Relaxed surfaces of Ti5Al2C3 (R-3m)

Miller indices refer to the conventional cell with roughly a = 3.1 Å, c = 48.6 Å. A slab's termination, or an adsorbate's site, needn't be the most stable one. Unless it was free, the lattice is the bulk crystal's, which may come from another functional.

A (0001) slab (2 Al, 3 C and 5 Ti atoms), relaxed in r2SCAN with the first 4 atoms held:
10
Lattice="3.0635 0 0 -1.5318 2.6531 0 0 0 28.599" pbc="T T F"
Al 0 0 11.92
Ti 1.532 0.884 14.217
C 0 1.769 15.29
Ti 0 0 16.584
Ti 0 0 7.367
C 0 1.769 8.478
Ti 1.532 0.884 9.652
C 1.532 0.884 17.868
Ti 0 1.769 18.958
Al 0 0 21.195

A (0001) slab (2 Al, 3 C and 5 Ti atoms), relaxed in r2SCAN with the first 3 atoms held:
10
Lattice="3.0635 0 0 -1.5318 2.6531 0 0 0 28.5814" pbc="T T F"
Ti 0 0 11.92
Al 0 1.769 14.199
Ti 0 0 16.496
Al 0 0 7.403
Ti 0 1.769 9.622
C 1.532 0.884 10.784
C 1.532 0.884 17.572
Ti 0 1.769 18.854
C 0 0 20.186
Ti 1.532 0.884 21.208

A (01-12) slab (8 Al, 12 C and 20 Ti atoms), relaxed in r2SCAN:
40
Lattice="3.0635 0 0 0 16.2745 0 0 0 26.8729" pbc="T T F"
Al 0 4.587 7.786
Ti 1.532 2.234 8.127
Ti 1.532 6.789 8.627
C 0 1.038 8.703
C 0 7.916 9.429
Ti 1.532 16.008 9.587
Al 1.532 4.329 10.133
C 0 14.597 10.168
Ti 1.532 8.888 10.507
Ti 0 1.996 10.639
Ti 1.532 13.469 10.948
Ti 0 6.506 11.111
C 1.532 0.786 11.39
Al 0 11.059 11.695
C 1.532 7.565 12.121
Ti 0 15.706 12.132
Al 0 4.058 12.677
C 1.532 14.316 12.844
Ti 0 8.593 13.117
Ti 1.532 1.681 13.271
Ti 0 13.152 13.602
Ti 1.532 6.24 13.756
C 0 0.517 14.029
Al 1.532 10.775 14.196
Ti 1.532 15.401 14.741
C 0 7.267 14.752
Al 1.532 3.774 15.178
C 0 14.046 15.483
Ti 1.532 8.327 15.762
Ti 0 1.364 15.925
Ti 1.532 12.837 16.234
Ti 0 5.945 16.365
C 1.532 0.235 16.705
Al 0 10.504 16.74
Ti 0 15.1 17.286
C 1.532 6.917 17.444
Ti 0 8.044 18.246
C 1.532 13.795 18.169
Ti 0 12.599 18.745
Al 1.532 10.246 19.087

A (01-15) slab (8 Al, 12 C and 20 Ti atoms), relaxed in r2SCAN with the first 19 atoms held:
40
Lattice="3.0635 0 0 1.5318 16.7715 0 0 0 26.1417" pbc="T T F"
Ti 1.532 8.208 11.114
Ti 1.532 15.373 11.239
Ti 3.064 5.765 11.363
C 3.064 13.891 11.75
Ti 1.532 12.622 12.32
Al 3.064 3.101 12.468
C 1.532 6.637 12.518
Al 3.064 10.174 12.568
Ti 1.532 0.652 12.716
C 1.532 16.155 13.286
Ti 3.064 7.509 13.673
Ti 3.064 14.673 13.798
Ti 1.532 5.066 13.922
C 1.532 13.191 14.31
Ti 3.064 11.923 14.88
Al 1.532 2.401 15.028
C 3.064 5.938 15.077
Al 1.532 9.474 15.127
Ti 1.532 16.724 15.275
Ti 1.532 1.987 7.72
Al 3.064 4.361 7.73
C 3.064 0.714 8.101
Ti 3.064 16.065 8.774
Ti 1.532 6.402 8.917
C 1.532 14.582 9.139
Ti 3.064 13.352 9.74
C 3.064 7.33 9.91
Al 1.532 3.76 10.024
Ti 3.064 1.368 10.158
Al 1.532 10.897 10.217
C 1.532 0.058 10.721
C 3.064 15.477 15.884
Ti 1.532 6.836 16.234
Ti 1.532 13.992 16.253
Ti 3.064 4.395 16.487
C 3.064 12.558 16.937
Ti 1.532 11.284 17.329
Al 3.064 8.901 17.497
C 1.532 5.192 17.728
Ti 3.064 6.231 18.538

A (10-11) slab (8 Al, 12 C and 20 Ti atoms), relaxed in r2SCAN with the first 18 atoms held:
40
Lattice="3.0635 0 0 -1.5318 16.2023 0 0 0 27.4464" pbc="T T F"
Ti 1.532 9.365 11.39
Al 1.532 4.802 11.64
Ti 1.532 0.145 11.894
Al 0 11.689 12.149
Ti 0 7.126 12.398
Ti 0 2.557 12.648
C 1.532 15.103 12.848
C 1.532 8.318 13.219
C 1.532 1.534 13.59
Ti 0 14.079 13.79
Ti 0 9.51 14.04
Al 0 4.947 14.289
Ti 0 0.29 14.544
Al 1.532 11.834 14.798
Ti 1.532 7.271 15.048
Ti 1.532 2.702 15.297
C 0 15.248 15.497
C 0 8.463 15.868
Ti 0 2.3 7.62
C 1.532 1.179 8.208
Al 0 4.714 9.182
Ti 0 0.038 9.341
Ti 1.532 6.982 9.866
Ti 1.532 2.446 10.011
C 0 14.947 10.146
C 0 8.218 10.493
C 0 1.363 10.954
Ti 1.532 13.959 11.099
C 0 1.656 16.255
Ti 1.532 14.193 16.443
Al 1.532 5.143 16.744
Ti 1.532 9.663 16.697
Ti 1.532 0.402 17.083
Al 0 11.974 17.326
Ti 0 7.416 17.677
C 1.532 15.457 18.186
C 1.532 8.546 18.585
Ti 0 14.382 18.957
Ti 0 9.788 19.199
Al 1.532 12.103 19.677
